Relaxed structures from a DFT study of the etch step *TiBr2 + *Br → TiBr3(g) (the Ti is an adatom, and takes Br from the terrace) on Ti(0001) with 0.8 Br per nm² on its terrace

They can include metastable forms and reference structures, such as a clean host or a free molecule. Learned potentials proposed many of the starting structures, and made any amorphous part.

A slab (3 Br and 65 Ti atoms, net moment 6.1 μB), relaxed in r2SCAN+rVV10 with the first 32 atoms held:
68
Lattice="11.7103 0 0 -5.8552 10.1414 0 0 0 22.5" pbc="T T F"
Ti 0 1.69 6
Ti 2.928 1.69 6
Ti 5.855 1.69 6
Ti 8.783 1.69 6
Ti -1.464 4.226 6
Ti 1.464 4.226 6
Ti 4.391 4.226 6
Ti 7.319 4.226 6
Ti -2.928 6.761 6
Ti 0 6.761 6
Ti 2.928 6.761 6
Ti 5.855 6.761 6
Ti -4.391 9.296 6
Ti -1.464 9.296 6
Ti 1.464 9.296 6
Ti 4.391 9.296 6
Ti 1.464 0.845 8.313
Ti 4.391 0.845 8.313
Ti 7.319 0.845 8.313
Ti 10.246 0.845 8.313
Ti 0 3.381 8.313
Ti 2.928 3.381 8.313
Ti 5.855 3.381 8.313
Ti 8.783 3.381 8.313
Ti -1.464 5.916 8.313
Ti 1.464 5.916 8.313
Ti 4.391 5.916 8.313
Ti 7.319 5.916 8.313
Ti -2.928 8.451 8.313
Ti 0 8.451 8.313
Ti 2.928 8.451 8.313
Ti 5.855 8.451 8.313
Ti 2.937 1.539 10.598
Ti 1.339 4.287 10.622
Ti 4.51 4.305 10.648
Ti 8.791 1.691 10.737
Ti 1.468 9.283 10.74
Ti 0.078 1.745 10.809
Ti 5.778 1.745 10.828
Ti -1.468 4.19 10.79
Ti 7.307 4.174 10.766
Ti 2.927 6.685 10.803
Ti -2.918 6.752 10.757
Ti 0.014 6.794 10.787
Ti 5.815 6.812 10.808
Ti -4.442 9.294 10.767
Ti -1.416 9.324 10.782
Ti 4.405 9.299 10.81
Ti 2.914 3.369 12.503
Ti 7.329 0.843 12.92
Ti 8.759 3.376 12.939
Ti 7.314 5.897 12.911
Ti -2.925 8.479 12.929
Ti 1.574 0.918 13.025
Ti 10.266 0.913 12.96
Ti 1.485 5.82 12.997
Ti -1.451 5.917 12.959
Ti 2.892 8.447 12.984
Ti 0.014 8.481 12.968
Ti 4.284 0.939 13.075
Ti 0.083 3.431 13.09
Ti 5.751 3.423 13.114
Ti 4.364 5.822 13.078
Ti 5.901 8.49 13.053
Ti 2.871 3.001 14.827
Br 4.363 7.637 15.044
Br 0.505 1.983 15.329
Br 5.221 2.074 15.41

A slab (3 Br and 65 Ti atoms, net moment 6.1 μB), relaxed in r2SCAN+rVV10 with the first 32 atoms held:
68
Lattice="11.7103 0 0 -5.8552 10.1414 0 0 0 22.5" pbc="T T F"
Ti 0 1.69 6
Ti 2.928 1.69 6
Ti 5.855 1.69 6
Ti 8.783 1.69 6
Ti -1.464 4.226 6
Ti 1.464 4.226 6
Ti 4.391 4.226 6
Ti 7.319 4.226 6
Ti -2.928 6.761 6
Ti 0 6.761 6
Ti 2.928 6.761 6
Ti 5.855 6.761 6
Ti -4.391 9.296 6
Ti -1.464 9.296 6
Ti 1.464 9.296 6
Ti 4.391 9.296 6
Ti 1.464 0.845 8.313
Ti 4.391 0.845 8.313
Ti 7.319 0.845 8.313
Ti 10.246 0.845 8.313
Ti 0 3.381 8.313
Ti 2.928 3.381 8.313
Ti 5.855 3.381 8.313
Ti 8.783 3.381 8.313
Ti -1.464 5.916 8.313
Ti 1.464 5.916 8.313
Ti 4.391 5.916 8.313
Ti 7.319 5.916 8.313
Ti -2.928 8.451 8.313
Ti 0 8.451 8.313
Ti 2.928 8.451 8.313
Ti 5.855 8.451 8.313
Ti 2.929 1.549 10.645
Ti 1.339 4.297 10.578
Ti 4.516 4.295 10.643
Ti 0.072 1.728 10.825
Ti 5.79 1.728 10.835
Ti 8.8 1.694 10.756
Ti -1.475 4.208 10.765
Ti 7.316 4.179 10.793
Ti 2.932 6.679 10.822
Ti -2.939 6.767 10.775
Ti 0.008 6.78 10.764
Ti 5.816 6.787 10.786
Ti -4.434 9.322 10.786
Ti -1.426 9.323 10.79
Ti 1.471 9.279 10.758
Ti 4.379 9.302 10.774
Ti 2.903 3.397 12.493
Ti 8.805 3.377 12.946
Ti 7.29 5.898 12.949
Ti 0.011 8.435 12.946
Ti -2.927 8.487 12.946
Ti 7.349 0.828 12.983
Ti 10.27 0.849 12.984
Ti 0.113 3.449 13.024
Ti 1.459 5.784 13.019
Ti -1.459 5.912 12.952
Ti 2.935 8.425 12.988
Ti 5.851 8.455 12.958
Ti 1.543 0.915 13.097
Ti 4.32 0.937 13.109
Ti 5.737 3.396 13.111
Ti 4.374 5.812 13.09
Ti 2.526 3.625 14.797
Br 5.97 1.623 15.116
Br 0.515 2.027 15.337
Br 2.894 6.176 15.322

A slab (3 Br and 65 Ti atoms, net moment 5.8 μB), relaxed in r2SCAN+rVV10 with the first 32 atoms held:
68
Lattice="11.7103 0 0 -5.8552 10.1414 0 0 0 22.5" pbc="T T F"
Ti 0 1.69 6
Ti 2.928 1.69 6
Ti 5.855 1.69 6
Ti 8.783 1.69 6
Ti -1.464 4.226 6
Ti 1.464 4.226 6
Ti 4.391 4.226 6
Ti 7.319 4.226 6
Ti -2.928 6.761 6
Ti 0 6.761 6
Ti 2.928 6.761 6
Ti 5.855 6.761 6
Ti -4.391 9.296 6
Ti -1.464 9.296 6
Ti 1.464 9.296 6
Ti 4.391 9.296 6
Ti 1.464 0.845 8.313
Ti 4.391 0.845 8.313
Ti 7.319 0.845 8.313
Ti 10.246 0.845 8.313
Ti 0 3.381 8.313
Ti 2.928 3.381 8.313
Ti 5.855 3.381 8.313
Ti 8.783 3.381 8.313
Ti -1.464 5.916 8.313
Ti 1.464 5.916 8.313
Ti 4.391 5.916 8.313
Ti 7.319 5.916 8.313
Ti -2.928 8.451 8.313
Ti 0 8.451 8.313
Ti 2.928 8.451 8.313
Ti 5.855 8.451 8.313
Ti 2.94 1.539 10.61
Ti 4.541 4.279 10.608
Ti 8.782 1.682 10.725
Ti 1.318 4.312 10.658
Ti -2.938 6.763 10.745
Ti 1.46 9.296 10.739
Ti 5.796 1.729 10.832
Ti 0.083 1.772 10.814
Ti -1.466 4.17 10.781
Ti 7.328 4.186 10.781
Ti 2.907 6.64 10.768
Ti 0.047 6.789 10.799
Ti 5.815 6.817 10.793
Ti -4.461 9.315 10.812
Ti -1.421 9.313 10.77
Ti 4.412 9.285 10.796
Ti 2.929 3.388 12.471
Ti 7.336 0.838 12.936
Ti -1.48 5.917 12.906
Ti 7.283 5.91 12.937
Ti 2.901 8.377 12.903
Ti -2.917 8.472 12.914
Ti 10.237 0.893 12.955
Ti 1.568 0.962 13.035
Ti 8.777 3.351 12.951
Ti 4.33 5.808 12.986
Ti 0.004 8.482 12.969
Ti 4.301 0.924 13.081
Ti 5.757 3.431 13.096
Ti 0.081 3.455 13.136
Ti 1.482 5.86 13.145
Ti 5.84 8.426 13.088
Ti 3.018 3.362 14.794
Br 0 0.126 15.025
Br 5.184 2.087 15.406
Br 0.853 4.561 15.507

A slab (64 Ti atoms, net moment 0.6 μB), relaxed in r2SCAN+rVV10 with the first 32 atoms held:
64
Lattice="11.7103 0 0 -5.8552 10.1414 0 0 0 22.5" pbc="T T F"
Ti 0 1.69 6
Ti 2.928 1.69 6
Ti 5.855 1.69 6
Ti 8.783 1.69 6
Ti -1.464 4.226 6
Ti 1.464 4.226 6
Ti 4.391 4.226 6
Ti 7.319 4.226 6
Ti -2.928 6.761 6
Ti 0 6.761 6
Ti 2.928 6.761 6
Ti 5.855 6.761 6
Ti -4.391 9.296 6
Ti -1.464 9.296 6
Ti 1.464 9.296 6
Ti 4.391 9.296 6
Ti 1.464 0.845 8.313
Ti 4.391 0.845 8.313
Ti 7.319 0.845 8.313
Ti 10.246 0.845 8.313
Ti 0 3.381 8.313
Ti 2.928 3.381 8.313
Ti 5.855 3.381 8.313
Ti 8.783 3.381 8.313
Ti -1.464 5.916 8.313
Ti 1.464 5.916 8.313
Ti 4.391 5.916 8.313
Ti 7.319 5.916 8.313
Ti -2.928 8.451 8.313
Ti 0 8.451 8.313
Ti 2.928 8.451 8.313
Ti 5.855 8.451 8.313
Ti 0 1.692 10.772
Ti 2.926 1.688 10.773
Ti 5.854 1.691 10.772
Ti 8.783 1.689 10.774
Ti -1.464 4.225 10.772
Ti 1.464 4.226 10.773
Ti 4.393 4.226 10.773
Ti 7.318 4.224 10.773
Ti -2.927 6.76 10.774
Ti 0.001 6.761 10.771
Ti 2.928 6.761 10.774
Ti 5.856 6.762 10.771
Ti -4.393 9.296 10.772
Ti -1.462 9.296 10.772
Ti 1.462 9.296 10.773
Ti 4.394 9.295 10.772
Ti 1.462 0.845 12.973
Ti 4.392 0.845 12.973
Ti 7.315 0.846 12.972
Ti 10.249 0.845 12.973
Ti 0 3.378 12.973
Ti 2.928 3.38 12.973
Ti 5.856 3.378 12.974
Ti 8.784 3.381 12.973
Ti -1.462 5.916 12.973
Ti 1.464 5.917 12.973
Ti 4.393 5.916 12.973
Ti 7.318 5.914 12.972
Ti 0 8.449 12.974
Ti 5.855 8.449 12.974
Ti -2.928 8.453 12.972
Ti 2.929 8.453 12.972

A molecule (3 Br and 1 Ti atoms, net moment 1 μB), relaxed in r2SCAN+rVV10:
4
pbc="F F F"
Ti 0 0 -0.002
Br -0.519 2.263 -0.265
Br 2.233 -0.685 0.084
Br -1.714 -1.578 0.184

A slab (3 Br and 65 Ti atoms, net moment 4.2 μB), relaxed in r2SCAN+rVV10 with the first 32 atoms held:
68
Lattice="11.7103 0 0 -5.8552 10.1414 0 0 0 22.5" pbc="T T F"
Ti 0 1.69 6
Ti 2.928 1.69 6
Ti 5.855 1.69 6
Ti 8.783 1.69 6
Ti -1.464 4.226 6
Ti 1.464 4.226 6
Ti 4.391 4.226 6
Ti 7.319 4.226 6
Ti -2.928 6.761 6
Ti 0 6.761 6
Ti 2.928 6.761 6
Ti 5.855 6.761 6
Ti -4.391 9.296 6
Ti -1.464 9.296 6
Ti 1.464 9.296 6
Ti 4.391 9.296 6
Ti 1.464 0.845 8.313
Ti 4.391 0.845 8.313
Ti 7.319 0.845 8.313
Ti 10.246 0.845 8.313
Ti 0 3.381 8.313
Ti 2.928 3.381 8.313
Ti 5.855 3.381 8.313
Ti 8.783 3.381 8.313
Ti -1.464 5.916 8.313
Ti 1.464 5.916 8.313
Ti 4.391 5.916 8.313
Ti 7.319 5.916 8.313
Ti -2.928 8.451 8.313
Ti 0 8.451 8.313
Ti 2.928 8.451 8.313
Ti 5.855 8.451 8.313
Ti 2.932 1.518 10.639
Ti 1.316 4.316 10.639
Ti 4.539 4.311 10.606
Ti 8.757 1.692 10.747
Ti 4.381 9.272 10.747
Ti 5.764 1.719 10.763
Ti 0.117 1.759 10.797
Ti -1.453 4.132 10.774
Ti 7.348 4.202 10.817
Ti -2.963 6.741 10.76
Ti 2.906 6.668 10.764
Ti 0.034 6.788 10.786
Ti 5.85 6.797 10.817
Ti -1.422 9.313 10.786
Ti 1.455 9.291 10.754
Ti -4.467 9.354 10.774
Ti 2.956 3.398 12.45
Ti 7.282 0.858 12.925
Ti 10.305 0.878 12.898
Ti -1.467 5.883 12.883
Ti 2.921 8.414 12.926
Ti -2.958 8.465 12.883
Ti 5.8 3.334 13.014
Ti 8.822 3.348 12.985
Ti 4.324 5.892 13.014
Ti 7.29 5.899 13.036
Ti 0.007 8.454 12.986
Ti 5.848 8.499 12.985
Ti 1.553 0.925 13.133
Ti 4.371 0.904 13.122
Ti 0.113 3.419 13.134
Ti 1.504 5.869 13.122
Ti 3.084 3.472 14.758
Br 5.355 4.781 15.259
Br 2.983 0.993 15.482
Br 0.886 4.623 15.482

A slab (3 Br and 65 Ti atoms, net moment 8.3 μB), relaxed in r2SCAN+rVV10 with the first 32 atoms held:
68
Lattice="11.7103 0 0 -5.8552 10.1414 0 0 0 22.5" pbc="T T F"
Ti 0 1.69 6
Ti 2.928 1.69 6
Ti 5.855 1.69 6
Ti 8.783 1.69 6
Ti -1.464 4.226 6
Ti 1.464 4.226 6
Ti 4.391 4.226 6
Ti 7.319 4.226 6
Ti -2.928 6.761 6
Ti 0 6.761 6
Ti 2.928 6.761 6
Ti 5.855 6.761 6
Ti -4.391 9.296 6
Ti -1.464 9.296 6
Ti 1.464 9.296 6
Ti 4.391 9.296 6
Ti 1.464 0.845 8.313
Ti 4.391 0.845 8.313
Ti 7.319 0.845 8.313
Ti 10.246 0.845 8.313
Ti 0 3.381 8.313
Ti 2.928 3.381 8.313
Ti 5.855 3.381 8.313
Ti 8.783 3.381 8.313
Ti -1.464 5.916 8.313
Ti 1.464 5.916 8.313
Ti 4.391 5.916 8.313
Ti 7.319 5.916 8.313
Ti -2.928 8.451 8.313
Ti 0 8.451 8.313
Ti 2.928 8.451 8.313
Ti 5.855 8.451 8.313
Ti 1.41 4.257 10.549
Ti 2.901 1.602 10.732
Ti 4.455 4.292 10.732
Ti 0.036 1.666 10.8
Ti 5.779 1.735 10.805
Ti 8.836 1.708 10.762
Ti -1.485 4.245 10.758
Ti 7.312 4.177 10.761
Ti 2.967 6.741 10.798
Ti -2.911 6.75 10.786
Ti -0.028 6.77 10.759
Ti 5.842 6.753 10.772
Ti 1.473 9.242 10.763
Ti -4.39 9.312 10.773
Ti -1.424 9.325 10.76
Ti 4.355 9.318 10.788
Ti 2.89 3.402 12.686
Ti 7.34 0.834 12.882
Ti 0.098 3.422 12.892
Ti 1.477 5.811 12.891
Ti 7.321 5.894 12.936
Ti 5.863 8.447 12.911
Ti -2.908 8.46 12.935
Ti 4.359 0.816 13.037
Ti 10.262 0.85 13.048
Ti 5.862 3.423 13.039
Ti 8.79 3.401 12.954
Ti -1.411 5.885 13.026
Ti -0.014 8.434 12.956
Ti 2.931 8.435 13.046
Ti 1.455 0.851 13.092
Ti 4.381 5.92 13.091
Ti 1.811 4.026 14.943
Br 4.205 2.639 15.039
Br 0.097 1.884 15.192
Br 2.809 6.581 15.191

A slab (3 Br and 65 Ti atoms, net moment 8.3 μB), relaxed in r2SCAN+rVV10 with the first 32 atoms held:
68
Lattice="11.7103 0 0 -5.8552 10.1414 0 0 0 22.5" pbc="T T F"
Ti 0 1.69 6
Ti 2.928 1.69 6
Ti 5.855 1.69 6
Ti 8.783 1.69 6
Ti -1.464 4.226 6
Ti 1.464 4.226 6
Ti 4.391 4.226 6
Ti 7.319 4.226 6
Ti -2.928 6.761 6
Ti 0 6.761 6
Ti 2.928 6.761 6
Ti 5.855 6.761 6
Ti -4.391 9.296 6
Ti -1.464 9.296 6
Ti 1.464 9.296 6
Ti 4.391 9.296 6
Ti 1.464 0.845 8.313
Ti 4.391 0.845 8.313
Ti 7.319 0.845 8.313
Ti 10.246 0.845 8.313
Ti 0 3.381 8.313
Ti 2.928 3.381 8.313
Ti 5.855 3.381 8.313
Ti 8.783 3.381 8.313
Ti -1.464 5.916 8.313
Ti 1.464 5.916 8.313
Ti 4.391 5.916 8.313
Ti 7.319 5.916 8.313
Ti -2.928 8.451 8.313
Ti 0 8.451 8.313
Ti 2.928 8.451 8.313
Ti 5.855 8.451 8.313
Ti 4.337 4.257 10.55
Ti 5.828 1.602 10.732
Ti 7.383 4.292 10.732
Ti 0.051 1.707 10.764
Ti 2.962 1.666 10.8
Ti 8.706 1.736 10.806
Ti -1.471 4.177 10.761
Ti 1.441 4.244 10.759
Ti 5.894 6.741 10.798
Ti -2.942 6.754 10.772
Ti 0.016 6.75 10.785
Ti 2.898 6.768 10.76
Ti 4.399 9.241 10.763
Ti -4.43 9.318 10.787
Ti -1.464 9.312 10.771
Ti 1.502 9.324 10.759
Ti 5.817 3.401 12.686
Ti 10.265 0.832 12.883
Ti 3.024 3.423 12.892
Ti 4.405 5.812 12.893
Ti -1.463 5.895 12.936
Ti -2.921 8.449 12.911
Ti 0.019 8.459 12.934
Ti 7.285 0.815 13.037
Ti 1.477 0.85 13.047
Ti 0.006 3.401 12.957
Ti 8.79 3.422 13.037
Ti 1.515 5.885 13.026
Ti 2.911 8.434 12.955
Ti 5.86 8.433 13.046
Ti 4.381 0.851 13.091
Ti 7.309 5.92 13.091
Ti 4.742 4.024 14.945
Br 7.136 2.639 15.039
Br 3.024 1.885 15.192
Br 5.737 6.579 15.193
